Relaxed structures: Fm-3m Pt(111) on Im-3m Nb(100)

5 cells of Pt(111) on 3 of Nb(100), with [1-21] along [01-1]; the film is strained by +0.4% and −3.3% in the plane and +2.1% along its normal. The learned potential PET-MAD placed the film on the substrate, for up to three pairs of terminations. DFT then relaxed up to 6 Å on each side of the interface, with the rest of the substrate held and the rest of the film rigid, and the same atoms of each slab alone.

The interface (Nb21Pt30), relaxed in r2SCAN+rVV10:
51
Lattice="3.2942 3.2942 0 -6.5885 3.2942 0 0 0 38.4" pbc="T T F"
Nb -3.298 3.288 7.361
Nb -0.003 3.288 7.361
Nb -3.298 6.582 7.361
Nb -1.649 1.645 8.826
Nb -4.943 4.939 8.826
Nb -1.649 4.939 8.826
Nb 0.001 0.001 10.487
Nb -3.294 3.295 10.487
Nb 0.001 3.295 10.487
Nb -1.647 1.647 12.15
Nb 1.647 1.647 12.15
Nb -1.647 4.941 12.15
Nb -3.296 3.297 13.79
Nb -0.003 3.291 13.788
Nb -3.296 6.585 13.799
Nb -1.641 1.636 15.402
Nb 1.645 1.648 15.418
Nb -1.661 4.949 15.404
Nb -3.334 3.318 17.064
Nb 0.019 3.264 17.062
Nb 0.005 0.004 17.181
Pt -1.816 1.796 18.521
Pt -1.507 4.774 18.527
Pt 0.648 2.578 19.448
Pt -4.03 3.972 19.435
Pt 3.254 3.27 19.722
Pt -3.603 2.297 21.501
Pt -1.028 3.013 21.506
Pt 1.612 3.709 21.773
Pt -2.902 4.937 21.775
Pt 1.025 1.053 21.88
Pt -0.531 1.504 24.048
Pt -5.097 2.781 24.048
Pt -2.483 3.424 23.974
Pt 0.109 4.121 23.976
Pt 2.141 2.154 24.075
Pt -2.011 1.925 26.315
Pt 0.624 2.584 26.315
Pt -3.988 3.902 26.315
Pt -1.352 4.561 26.315
Pt -3.329 6.537 26.315
Pt -3.545 2.367 28.613
Pt -0.91 3.026 28.613
Pt 1.726 3.684 28.613
Pt -5.521 4.343 28.613
Pt -2.886 5.002 28.613
Pt -0.469 1.491 30.953
Pt -5.081 2.809 30.953
Pt -2.446 3.468 30.953
Pt 0.19 4.127 30.953
Pt -4.422 5.445 30.953

The strained slab of Fm-3m Pt(111) alone (Pt30), relaxed in r2SCAN+rVV10:
30
Lattice="3.2942 3.2942 0 -6.5885 3.2942 0 0 0 25.6" pbc="T T F"
Pt -2.226 1.869 7.08
Pt 0.41 2.528 7.08
Pt 3.045 3.187 7.08
Pt -4.202 3.845 7.08
Pt -1.567 4.504 7.08
Pt 0.902 0.992 9.392
Pt -3.71 2.31 9.392
Pt -1.075 2.969 9.392
Pt 1.56 3.628 9.392
Pt -3.051 4.946 9.392
Pt -0.582 1.46 11.67
Pt 2.054 2.119 11.67
Pt -5.194 2.778 11.67
Pt -2.558 3.437 11.67
Pt 0.077 4.096 11.67
Pt -2.076 1.921 13.946
Pt 0.559 2.58 13.946
Pt 3.195 3.239 13.946
Pt -4.053 3.898 13.946
Pt -1.417 4.557 13.946
Pt 1.002 1.045 16.244
Pt -3.61 2.363 16.244
Pt -0.974 3.022 16.244
Pt 1.661 3.681 16.244
Pt -2.951 4.998 16.244
Pt -0.534 1.488 18.584
Pt 2.101 2.147 18.584
Pt -5.146 2.805 18.584
Pt -2.511 3.464 18.584
Pt 0.125 4.123 18.584
